Relaxed structures: Pm-3m BaSnO3(100) on I-42d CuGaTe2(110)

6 cells of BaSnO3(100) on 2 of CuGaTe2(110), with [010] along [1-10]; the film is strained by +2.9% and −3.2% in the plane and +0.4% along its normal. The learned potential PET-MAD placed the film on the substrate, for up to three pairs of terminations. DFT then relaxed up to 6 Å on each side of the interface, with the rest of the substrate held and the rest of the film rigid, and the same atoms of each slab alone.

The interface (30 Ba, 22 Cu, 22 Ga, 90 O, 30 Sn and 44 Te atoms), relaxed in r2SCAN+rVV10:
238
Lattice="4.9109 6.925 0 -9.7651 6.925 0 0 0 56" pbc="T T F"
Te -5.002 6.11 6.722
Te 2.336 6.11 6.722
Te -0.088 2.702 7.005
Te -2.515 9.627 7.005
Cu -5.235 3.822 7.696
Cu 2.103 3.822 7.696
Ga -2.907 7.133 7.667
Ga 4.431 7.133 7.667
Cu -5.907 6.836 9.017
Cu 1.431 6.836 9.017
Ga -1.241 3.525 9.203
Te -6.102 9.444 9.169
Te 1.236 9.444 9.169
Ga -3.668 10.45 9.203
Te -8.438 6.148 9.261
Te -1.1 6.148 9.261
Cu 0 0.014 11.311
Te -4.848 6.083 11.252
Te 2.49 6.083 11.252
Cu -2.427 6.939 11.311
Ga -7.308 10.366 11.316
Ga 0.03 10.366 11.316
Te -0.034 2.576 11.366
Te -2.461 9.501 11.366
Cu -1.214 3.462 13.44
Te -1.235 6.019 13.391
Ga -6.096 6.925 13.44
Ga 1.242 6.925 13.44
Cu -3.641 10.387 13.44
Te -3.662 12.944 13.391
Te -3.634 2.637 13.488
Te -6.061 9.562 13.488
Te 0.035 2.637 15.513
Te -2.392 9.562 15.513
Ga 0 0 15.562
Cu -4.883 3.463 15.562
Cu 2.455 3.463 15.562
Te -4.904 6.019 15.611
Te 2.434 6.02 15.611
Ga -2.427 6.925 15.562
Te -6.117 9.482 17.635
Te 1.221 9.482 17.635
Ga -1.214 3.462 17.684
Te -8.516 6.099 17.733
Te -1.178 6.099 17.733
Cu -6.096 6.925 17.684
Cu 1.242 6.925 17.684
Ga -3.641 10.387 17.684
Cu 0 0 19.807
Ga -4.883 3.463 19.807
Ga 2.455 3.463 19.807
Te -4.847 6.099 19.758
Te 2.491 6.099 19.758
Cu -2.427 6.925 19.807
Te -0.021 2.557 19.855
Te -2.448 9.482 19.855
Cu -1.214 3.462 21.929
Te -1.235 6.019 21.88
Ga -6.096 6.925 21.929
Ga 1.242 6.925 21.929
Cu -3.641 10.387 21.929
Te -3.662 12.944 21.88
Te -3.634 2.637 21.978
Te -6.061 9.562 21.978
Te -2.347 9.53 23.917
Ga -0.001 0.055 24.04
Te 0.042 2.697 24.003
Te -4.863 6.007 24.041
Cu -4.862 3.458 24.073
Te 2.437 6.016 24.103
Ga -2.394 6.915 24.082
Cu -7.247 10.343 24.194
Cu -6.044 7.073 25.983
Ga -3.738 10.342 25.963
Te -8.377 6.032 26.086
Cu 1.22 7.044 26.122
Ga -1.286 3.54 26.179
Te 1.166 9.567 26.222
Te -1.189 6.175 26.323
Te -6.141 9.542 26.496
Cu 4.444 7.028 27.446
Te 0.363 2.403 27.781
Te 2.449 5.713 27.887
Te -4.86 6.252 28.089
Te -2.43 9.538 28.138
Ga -4.901 3.657 28.412
Cu -2.41 6.901 28.552
Ga -6.446 9.971 29.702
O -4.237 3.128 30.11
O -7.517 8.372 30.186
O -5.319 11.497 30.267
O -1.658 6.62 30.479
O -5.011 8.954 30.522
Sn 0.371 2.427 30.599
O 1.902 3.975 30.638
Sn 2.943 6.071 30.589
Sn -6.065 6.974 30.63
Sn -2.803 4.86 30.68
Sn -0.387 8.243 30.739
Sn -3.52 10.59 30.663
O -1.214 3.669 30.794
O -0.68 0.696 30.927
O -7.353 5.389 30.863
O 1.248 7.143 30.877
O -1.978 9.394 31.146
O -4.425 5.937 31.19
O 0.545 2.471 32.703
O -2.752 4.68 32.748
Ba 0.096 5.332 32.69
O 2.954 5.836 32.688
O -6.196 7.253 32.717
O -3.789 10.61 32.736
Ba -2.372 1.898 32.754
Ba -5.672 4.219 32.812
Ba -8.917 6.518 32.792
Ba -3.247 7.701 32.784
O -0.251 8.28 32.778
Ba -6.474 9.991 32.879
O -0.801 0.763 34.778
Sn 0.446 2.482 34.8
O -4.033 3.063 34.843
O -1.164 3.639 34.817
O 1.673 4.217 34.806
Sn -2.8 4.787 34.803
O -7.274 5.356 34.799
Sn 2.902 5.946 34.795
O -4.436 5.957 34.765
O -1.579 6.523 34.767
Sn -6.072 7.103 34.801
O 1.28 7.085 34.803
Sn -0.345 8.252 34.815
O -4.838 8.828 34.834
O -1.992 9.404 34.788
Sn -3.615 10.565 34.809
O -7.705 8.245 34.87
O -5.232 11.732 34.869
Ba -2.409 1.906 36.87
O 0.446 2.483 36.87
Ba -5.664 4.215 36.87
O -2.808 4.792 36.87
Ba 0.047 5.369 36.87
O 2.902 5.946 36.87
Ba -8.919 6.523 36.87
O -6.064 7.1 36.87
Ba -3.208 7.677 36.87
O -0.353 8.254 36.87
Ba -6.463 9.985 36.87
O -3.608 10.562 36.87
O -0.781 0.752 38.939
Sn 0.446 2.483 38.939
O -4.036 3.06 38.939
O -1.181 3.638 38.939
O 1.674 4.215 38.939
Sn -2.808 4.792 38.939
O -7.291 5.369 38.939
O -4.436 5.946 38.939
Sn 2.902 5.946 38.939
O -1.581 6.523 38.939
Sn -6.064 7.1 38.939
O 1.274 7.1 38.939
O -7.691 8.254 38.939
Sn -0.353 8.254 38.939
O -4.836 8.831 38.939
O -1.98 9.408 38.939
Sn -3.608 10.562 38.939
O -5.236 11.717 38.939
Ba -2.409 1.906 41.007
O 0.446 2.483 41.007
Ba -5.664 4.215 41.007
O -2.808 4.792 41.007
Ba 0.047 5.369 41.007
O 2.902 5.946 41.007
Ba -8.919 6.523 41.007
O -6.064 7.1 41.007
Ba -3.208 7.677 41.007
O -0.353 8.254 41.007
Ba -6.463 9.985 41.007
O -3.608 10.562 41.007
O -0.781 0.752 43.076
Sn 0.446 2.483 43.076
O -4.036 3.06 43.076
O -1.181 3.638 43.076
O 1.674 4.215 43.076
Sn -2.808 4.792 43.076
O -7.291 5.369 43.076
O -4.436 5.946 43.076
Sn 2.902 5.946 43.076
O -1.581 6.523 43.076
Sn -6.064 7.1 43.076
O 1.274 7.1 43.076
O -7.691 8.254 43.076
Sn -0.353 8.254 43.076
O -4.836 8.831 43.076
O -1.98 9.408 43.076
Sn -3.608 10.562 43.076
O -5.236 11.717 43.076
Ba -2.41 1.906 45.112
O 0.446 2.483 45.141
Ba -5.665 4.214 45.112
O -2.809 4.792 45.141
Ba 0.045 5.369 45.112
O 2.902 5.946 45.141
Ba -8.92 6.523 45.112
O -6.064 7.1 45.141
Ba -3.21 7.677 45.112
O -0.353 8.254 45.141
Ba -6.465 9.985 45.112
O -3.608 10.562 45.141
O -0.782 0.75 47.21
Sn 0.447 2.482 47.217
O -4.037 3.058 47.21
O -1.182 3.634 47.175
O 1.674 4.213 47.21
Sn -2.808 4.791 47.217
O -7.292 5.367 47.21
O -4.437 5.942 47.175
Sn 2.903 5.945 47.217
O -1.581 6.521 47.21
Sn -6.063 7.099 47.217
O 1.273 7.096 47.175
O -7.692 8.251 47.175
Sn -0.352 8.253 47.217
O -4.836 8.829 47.21
O -1.982 9.405 47.175
Sn -3.607 10.561 47.217
O -5.237 11.713 47.175
Ba -2.407 1.909 49.137
Ba -5.662 4.217 49.137
Ba 0.048 5.371 49.137
Ba -8.917 6.526 49.137
Ba -3.207 7.68 49.137
Ba -6.462 9.988 49.137
O 0.447 2.482 49.258
O -2.808 4.79 49.258
O 2.903 5.945 49.258
O -6.063 7.099 49.258
O -0.352 8.253 49.258
O -3.607 10.561 49.258

The strained slab of Pm-3m BaSnO3(100) alone (30 Ba, 90 O and 30 Sn atoms), relaxed in r2SCAN+rVV10:
150
Lattice="4.9109 6.925 0 -9.7651 6.925 0 0 0 32" pbc="T T F"
O -1.186 3.645 6.679
O -4.441 5.953 6.679
O 1.27 7.108 6.679
O -7.696 8.262 6.679
O -1.985 9.416 6.679
O -5.24 11.724 6.679
Sn 0.442 2.492 6.809
Sn -2.813 4.8 6.809
Sn 2.898 5.954 6.809
Sn -6.068 7.108 6.809
Sn -0.357 8.262 6.809
Sn -3.612 10.571 6.809
O -0.786 0.76 6.864
O -4.041 3.068 6.864
O 1.67 4.222 6.864
O -7.296 5.376 6.864
O -1.585 6.531 6.864
O -4.84 8.839 6.864
Ba -2.413 1.915 8.787
O 0.442 2.492 8.829
Ba -5.668 4.223 8.787
O -2.813 4.8 8.829
Ba 0.043 5.378 8.787
O 2.897 5.954 8.829
Ba -8.923 6.532 8.787
O -6.068 7.108 8.829
Ba -3.213 7.686 8.787
O -0.357 8.262 8.829
Ba -6.468 9.994 8.787
O -3.613 10.571 8.829
O -0.786 0.76 10.899
Sn 0.442 2.492 10.898
O -4.041 3.069 10.899
O -1.186 3.646 10.879
O 1.67 4.223 10.899
Sn -2.813 4.8 10.898
O -7.296 5.377 10.899
O -4.441 5.954 10.879
Sn 2.897 5.955 10.898
O -1.585 6.531 10.899
Sn -6.068 7.109 10.898
O 1.27 7.108 10.879
O -7.696 8.262 10.879
Sn -0.358 8.263 10.898
O -4.84 8.84 10.899
O -1.985 9.417 10.879
Sn -3.613 10.571 10.898
O -5.24 11.725 10.879
Ba -2.414 1.915 12.954
O 0.442 2.493 12.954
Ba -5.669 4.224 12.954
O -2.813 4.801 12.954
Ba 0.042 5.378 12.954
O 2.897 5.955 12.954
Ba -8.924 6.532 12.954
O -6.069 7.109 12.954
Ba -3.213 7.686 12.954
O -0.358 8.263 12.954
Ba -6.468 9.995 12.954
O -3.613 10.572 12.954
O -0.786 0.761 15.023
Sn 0.442 2.493 15.023
O -4.041 3.07 15.023
O -1.186 3.647 15.023
O 1.669 4.224 15.023
Sn -2.813 4.801 15.023
O -7.296 5.378 15.023
O -4.441 5.955 15.023
Sn 2.897 5.955 15.023
O -1.586 6.532 15.023
Sn -6.069 7.109 15.023
O 1.27 7.109 15.023
O -7.696 8.263 15.023
Sn -0.358 8.263 15.023
O -4.841 8.841 15.023
O -1.985 9.418 15.023
Sn -3.613 10.572 15.023
O -5.241 11.726 15.023
Ba -2.414 1.915 17.092
O 0.442 2.493 17.092
Ba -5.669 4.224 17.092
O -2.813 4.801 17.092
Ba 0.042 5.378 17.092
O 2.897 5.955 17.092
Ba -8.924 6.532 17.092
O -6.069 7.109 17.092
Ba -3.213 7.686 17.092
O -0.358 8.263 17.092
Ba -6.468 9.995 17.092
O -3.613 10.572 17.092
O -0.786 0.761 19.16
Sn 0.442 2.493 19.16
O -4.041 3.07 19.16
O -1.186 3.647 19.16
O 1.669 4.224 19.16
Sn -2.813 4.801 19.16
O -7.296 5.378 19.16
O -4.441 5.955 19.16
Sn 2.897 5.955 19.16
O -1.586 6.532 19.16
Sn -6.069 7.109 19.16
O 1.27 7.109 19.16
O -7.696 8.263 19.16
Sn -0.358 8.263 19.16
O -4.841 8.841 19.16
O -1.985 9.418 19.16
Sn -3.613 10.572 19.16
O -5.241 11.726 19.16
Ba -2.415 1.915 21.197
O 0.441 2.493 21.225
Ba -5.67 4.224 21.197
O -2.814 4.801 21.225
Ba 0.04 5.378 21.197
O 2.897 5.955 21.225
Ba -8.925 6.532 21.197
O -6.069 7.109 21.225
Ba -3.215 7.686 21.197
O -0.358 8.263 21.225
Ba -6.47 9.994 21.197
O -3.613 10.572 21.225
O -0.787 0.759 23.294
Sn 0.442 2.491 23.302
O -4.042 3.068 23.294
O -1.187 3.643 23.259
O 1.669 4.222 23.294
Sn -2.813 4.8 23.302
O -7.297 5.376 23.294
O -4.442 5.951 23.259
Sn 2.898 5.954 23.302
O -1.586 6.53 23.294
Sn -6.068 7.108 23.302
O 1.268 7.106 23.259
O -7.697 8.26 23.259
Sn -0.357 8.262 23.302
O -4.841 8.838 23.294
O -1.987 9.414 23.259
Sn -3.612 10.571 23.302
O -5.242 11.722 23.259
Ba -2.412 1.918 25.222
Ba -5.667 4.226 25.222
Ba 0.043 5.381 25.222
Ba -8.922 6.535 25.222
Ba -3.212 7.689 25.222
Ba -6.467 9.997 25.222
O 0.442 2.491 25.343
O -2.813 4.8 25.343
O 2.898 5.954 25.343
O -6.068 7.108 25.343
O -0.357 8.262 25.343
O -3.612 10.571 25.343

The interface (30 Ba, 22 Cu, 22 Ga, 90 O, 30 Sn and 44 Te atoms), relaxed in r2SCAN+rVV10:
238
Lattice="4.9109 6.925 0 -9.7651 6.925 0 0 0 57.6" pbc="T T F"
Te -5.002 6.11 7.004
Te 2.336 6.11 7.004
Te -0.088 2.702 7.287
Te -2.515 9.627 7.287
Ga -2.907 7.133 7.949
Ga 4.431 7.133 7.949
Cu -5.235 3.822 7.978
Cu 2.103 3.822 7.978
Cu -5.907 6.836 9.299
Cu 1.431 6.836 9.299
Ga -1.241 3.525 9.484
Te -8.438 6.148 9.543
Te -1.1 6.148 9.543
Te -6.102 9.444 9.45
Te 1.236 9.444 9.45
Ga -3.668 10.45 9.484
Te -4.848 6.083 11.533
Te 2.49 6.083 11.533
Cu 0 0.014 11.593
Te -0.034 2.576 11.648
Cu -2.427 6.939 11.593
Te -2.461 9.501 11.648
Ga -7.308 10.366 11.597
Ga 0.03 10.366 11.597
Cu -1.214 3.462 13.721
Te -1.235 6.019 13.672
Ga -6.096 6.925 13.721
Ga 1.242 6.925 13.721
Cu -3.641 10.387 13.721
Te -3.662 12.944 13.672
Te -3.634 2.637 13.77
Te -6.061 9.562 13.77
Ga 0 0 15.843
Te 0.035 2.637 15.794
Cu -4.883 3.463 15.843
Cu 2.455 3.463 15.843
Ga -2.427 6.925 15.843
Te -2.392 9.562 15.794
Te -4.904 6.019 15.892
Te 2.434 6.02 15.892
Te -6.117 9.482 17.917
Te 1.221 9.482 17.917
Ga -1.214 3.462 17.966
Te -8.516 6.099 18.015
Te -1.178 6.099 18.015
Cu -6.096 6.925 17.966
Cu 1.242 6.925 17.966
Ga -3.641 10.387 17.966
Te -4.847 6.099 20.039
Te 2.491 6.099 20.039
Cu 0 0 20.088
Te -0.021 2.557 20.137
Ga -4.883 3.463 20.088
Ga 2.455 3.463 20.088
Cu -2.427 6.925 20.088
Te -2.448 9.482 20.137
Cu -1.214 3.462 22.211
Te -1.235 6.019 22.162
Ga -6.096 6.925 22.211
Ga 1.242 6.925 22.211
Cu -3.641 10.387 22.211
Te -3.662 12.944 22.162
Te -3.634 2.637 22.259
Te -6.061 9.562 22.259
Te 0.006 2.633 24.286
Cu 2.425 3.467 24.324
Ga -2.408 6.937 24.338
Ga 4.899 6.929 24.308
Te -2.373 9.572 24.263
Te -4.872 5.99 24.359
Te 2.43 6.026 24.391
Cu 0.065 10.342 24.421
Ga -1.38 3.437 26.392
Cu -6.045 6.864 26.424
Te -6.098 9.435 26.354
Ga -3.627 10.415 26.422
Te -8.482 6.12 26.455
Te -1.113 6.066 26.477
Cu 1.317 6.953 26.506
Te 1.098 9.494 26.632
Ga 2.154 3.82 27.977
Cu -2.799 7.016 28.034
Cu 4.544 7.157 28.001
Te -0.093 2.664 28.624
Te -5.03 6.13 28.616
Te -2.514 9.463 28.562
Te 2.375 6.218 28.754
Ga -4.961 3.564 29.027
O 0.4 10.025 30.7
Ba -2.058 4.027 31.799
Ba 0.381 7.472 31.8
O 0.701 4.637 31.915
O -2.5 6.954 31.907
O 3.326 8.031 31.923
O -5.731 9.239 31.946
O -3.429 12.79 31.938
Ba 1.114 1.719 31.973
Ba 3.621 5.247 31.98
Ba -5.366 6.516 31.973
Ba -3.045 9.795 31.963
O 1.522 9.283 33.68
O -1.624 11.525 33.666
O -3.774 5.153 33.845
Sn 0.731 4.641 33.919
Sn -2.497 6.939 33.903
Sn 3.192 8.103 33.925
O -1.247 8.739 33.855
Sn -3.307 12.713 33.937
O -0.508 2.912 33.974
O 2.365 3.489 34.022
O 1.955 6.385 33.958
O -6.983 7.513 33.994
O -4.13 8.09 34.025
Sn -5.776 9.262 33.963
O -4.515 10.97 34.001
O -0.891 5.799 34.069
Sn -0.049 10.403 34.068
O 4.824 6.943 34.166
Ba 1.136 1.762 36.016
Ba -2.064 4.079 36.026
O 0.742 4.641 36.027
Ba 3.585 5.217 36.017
Ba -5.359 6.412 36.046
O -2.522 6.951 36.004
Ba 0.342 7.47 36.026
O 3.091 8.17 36.007
O -5.758 9.246 36.035
Ba -2.949 9.808 36.046
O -0.059 10.414 36.047
O -3.197 12.638 36.008
O -0.485 2.906 38.085
O 2.37 3.483 38.085
Sn 0.743 4.637 38.085
O -3.74 5.214 38.085
O -0.884 5.791 38.085
O 1.971 6.368 38.085
Sn -2.512 6.945 38.085
O 4.826 6.945 38.085
O -6.995 7.522 38.085
O -4.139 8.1 38.085
Sn 3.199 8.1 38.085
O -1.284 8.677 38.085
Sn -5.767 9.254 38.085
O 1.571 9.254 38.085
Sn -0.056 10.408 38.085
O -4.539 10.985 38.085
O -1.684 11.562 38.085
Sn -3.311 12.716 38.085
Ba 1.143 1.752 40.153
Ba -2.112 4.06 40.153
O 0.743 4.637 40.153
Ba 3.598 5.214 40.153
Ba -5.367 6.368 40.153
O -2.512 6.945 40.153
Ba 0.343 7.522 40.153
O 3.199 8.1 40.153
O -5.767 9.254 40.153
Ba -2.912 9.831 40.153
O -0.056 10.408 40.153
O -3.311 12.716 40.153
O -0.485 2.906 42.222
O 2.37 3.483 42.222
Sn 0.743 4.637 42.222
O -3.74 5.214 42.222
O -0.884 5.791 42.222
O 1.971 6.368 42.222
Sn -2.512 6.945 42.222
O 4.826 6.945 42.222
O -6.995 7.522 42.222
O -4.139 8.1 42.222
Sn 3.199 8.1 42.222
O -1.284 8.677 42.222
Sn -5.767 9.254 42.222
O 1.571 9.254 42.222
Sn -0.056 10.408 42.222
O -4.539 10.985 42.222
O -1.684 11.562 42.222
Sn -3.311 12.716 42.222
Ba 1.143 1.752 44.291
Ba -2.112 4.06 44.291
O 0.743 4.637 44.291
Ba 3.598 5.214 44.291
Ba -5.367 6.368 44.291
O -2.512 6.945 44.291
Ba 0.343 7.522 44.291
O 3.199 8.1 44.291
O -5.767 9.254 44.291
Ba -2.912 9.831 44.291
O -0.056 10.408 44.291
O -3.311 12.716 44.291
O -0.484 2.904 46.345
Sn 0.746 4.634 46.347
O -3.739 5.212 46.345
O 1.972 6.367 46.345
Sn -2.509 6.943 46.347
O -6.994 7.521 46.345
Sn 3.201 8.097 46.347
O -1.283 8.675 46.345
Sn -5.764 9.251 46.347
Sn -0.054 10.405 46.347
O -4.538 10.983 46.345
Sn -3.309 12.713 46.347
O 2.374 3.481 46.364
O -0.882 5.79 46.364
O 4.829 6.944 46.364
O -4.136 8.098 46.364
O 1.574 9.252 46.364
O -1.681 11.561 46.364
O 0.744 4.636 48.413
O -2.511 6.944 48.413
O 3.2 8.099 48.413
O -5.766 9.253 48.413
O -0.055 10.407 48.413
O -3.311 12.715 48.413
Ba 1.143 1.751 48.464
Ba -2.112 4.059 48.464
Ba 3.599 5.213 48.464
Ba -5.367 6.367 48.464
Ba 0.344 7.521 48.464
Ba -2.911 9.83 48.464
O -0.482 2.905 50.376
Sn 0.745 4.637 50.439
O -3.737 5.213 50.376
O 1.974 6.367 50.376
Sn -2.51 6.945 50.439
O -6.992 7.521 50.376
Sn 3.201 8.099 50.439
O -1.281 8.675 50.376
Sn -5.765 9.253 50.439
Sn -0.054 10.407 50.439
O -4.536 10.984 50.376
Sn -3.309 12.716 50.439
O 2.37 3.479 50.586
O -0.885 5.787 50.586
O 4.826 6.941 50.586
O -4.14 8.095 50.586
O 1.571 9.249 50.586
O -1.684 11.558 50.586

The strained slab of Pm-3m BaSnO3(100) alone (30 Ba, 90 O and 30 Sn atoms), relaxed in r2SCAN+rVV10:
150
Lattice="4.9109 6.925 0 -9.7651 6.925 0 0 0 32" pbc="T T F"
O 0.736 4.637 6.66
O -2.519 6.946 6.66
O 3.191 8.1 6.66
O -5.774 9.254 6.66
O -0.064 10.408 6.66
O -3.319 12.717 6.66
Ba 1.135 1.753 6.786
Ba -2.12 4.061 6.786
Ba 3.591 5.216 6.786
Ba -5.375 6.37 6.786
Ba 0.336 7.524 6.786
Ba -2.919 9.832 6.786
O -0.492 2.906 8.71
O 2.363 3.483 8.746
Sn 0.736 4.638 8.697
O -3.747 5.215 8.71
O -0.892 5.791 8.746
O 1.963 6.369 8.71
Sn -2.519 6.946 8.697
O 4.818 6.945 8.746
O -7.002 7.523 8.71
O -4.147 8.1 8.746
Sn 3.191 8.1 8.697
O -1.292 8.677 8.71
Sn -5.774 9.254 8.697
O 1.563 9.254 8.746
Sn -0.064 10.409 8.697
O -4.547 10.986 8.71
O -1.692 11.562 8.746
Sn -3.319 12.717 8.697
Ba 1.135 1.753 10.799
Ba -2.12 4.061 10.799
O 0.736 4.638 10.779
Ba 3.591 5.215 10.799
Ba -5.375 6.369 10.799
O -2.519 6.946 10.779
Ba 0.336 7.524 10.799
O 3.191 8.1 10.779
O -5.774 9.254 10.779
Ba -2.919 9.832 10.799
O -0.064 10.409 10.779
O -3.319 12.717 10.779
O -0.492 2.907 12.84
O 2.363 3.484 12.84
Sn 0.736 4.638 12.84
O -3.747 5.215 12.84
O -0.892 5.792 12.84
O 1.963 6.369 12.84
Sn -2.519 6.946 12.84
O 4.819 6.946 12.84
O -7.002 7.523 12.84
O -4.147 8.101 12.84
Sn 3.191 8.101 12.84
O -1.292 8.678 12.84
Sn -5.774 9.255 12.84
O 1.564 9.255 12.84
Sn -0.064 10.409 12.84
O -4.547 10.986 12.84
O -1.691 11.563 12.84
Sn -3.319 12.717 12.84
Ba 1.135 1.753 14.909
Ba -2.12 4.061 14.909
O 0.736 4.638 14.909
Ba 3.591 5.215 14.909
Ba -5.375 6.369 14.909
O -2.519 6.946 14.909
Ba 0.336 7.523 14.909
O 3.191 8.101 14.909
O -5.774 9.255 14.909
Ba -2.919 9.832 14.909
O -0.064 10.409 14.909
O -3.319 12.717 14.909
O -0.492 2.907 16.978
O 2.363 3.484 16.978
Sn 0.736 4.638 16.978
O -3.747 5.215 16.978
O -0.892 5.792 16.978
O 1.963 6.369 16.978
Sn -2.519 6.946 16.978
O 4.819 6.946 16.978
O -7.002 7.523 16.978
O -4.147 8.101 16.978
Sn 3.191 8.101 16.978
O -1.292 8.678 16.978
Sn -5.774 9.255 16.978
O 1.564 9.255 16.978
Sn -0.064 10.409 16.978
O -4.547 10.986 16.978
O -1.691 11.563 16.978
Sn -3.319 12.717 16.978
Ba 1.135 1.753 19.047
Ba -2.12 4.061 19.047
O 0.736 4.638 19.047
Ba 3.591 5.215 19.047
Ba -5.375 6.369 19.047
O -2.519 6.946 19.047
Ba 0.336 7.523 19.047
O 3.191 8.101 19.047
O -5.774 9.255 19.047
Ba -2.919 9.832 19.047
O -0.064 10.409 19.047
O -3.319 12.717 19.047
O -0.492 2.905 21.1
O 2.366 3.482 21.119
Sn 0.738 4.635 21.103
O -3.747 5.213 21.1
O -0.889 5.791 21.119
O 1.964 6.368 21.1
Sn -2.517 6.944 21.103
O 4.822 6.945 21.119
O -7.002 7.522 21.1
O -4.144 8.099 21.119
Sn 3.194 8.098 21.103
O -1.291 8.676 21.1
Sn -5.772 9.252 21.103
O 1.567 9.253 21.119
Sn -0.061 10.406 21.103
O -4.546 10.984 21.1
O -1.688 11.562 21.119
Sn -3.316 12.714 21.103
Ba 1.136 1.752 23.22
Ba -2.119 4.06 23.22
O 0.737 4.637 23.169
Ba 3.591 5.214 23.22
Ba -5.374 6.368 23.22
O -2.518 6.946 23.169
Ba 0.336 7.522 23.22
O 3.192 8.1 23.169
O -5.774 9.254 23.169
Ba -2.919 9.831 23.22
O -0.063 10.408 23.169
O -3.318 12.716 23.169
O -0.489 2.906 25.132
O -3.744 5.214 25.132
O 1.966 6.368 25.132
O -6.999 7.522 25.132
O -1.289 8.677 25.132
O -4.544 10.985 25.132
Sn 0.738 4.638 25.195
Sn -2.517 6.946 25.195
Sn 3.193 8.1 25.195
Sn -5.772 9.254 25.195
Sn -0.062 10.408 25.195
Sn -3.317 12.717 25.195
O 2.363 3.48 25.342
O -0.892 5.788 25.342
O 4.818 6.942 25.342
O -4.147 8.096 25.342
O 1.563 9.25 25.342
O -1.692 11.559 25.342
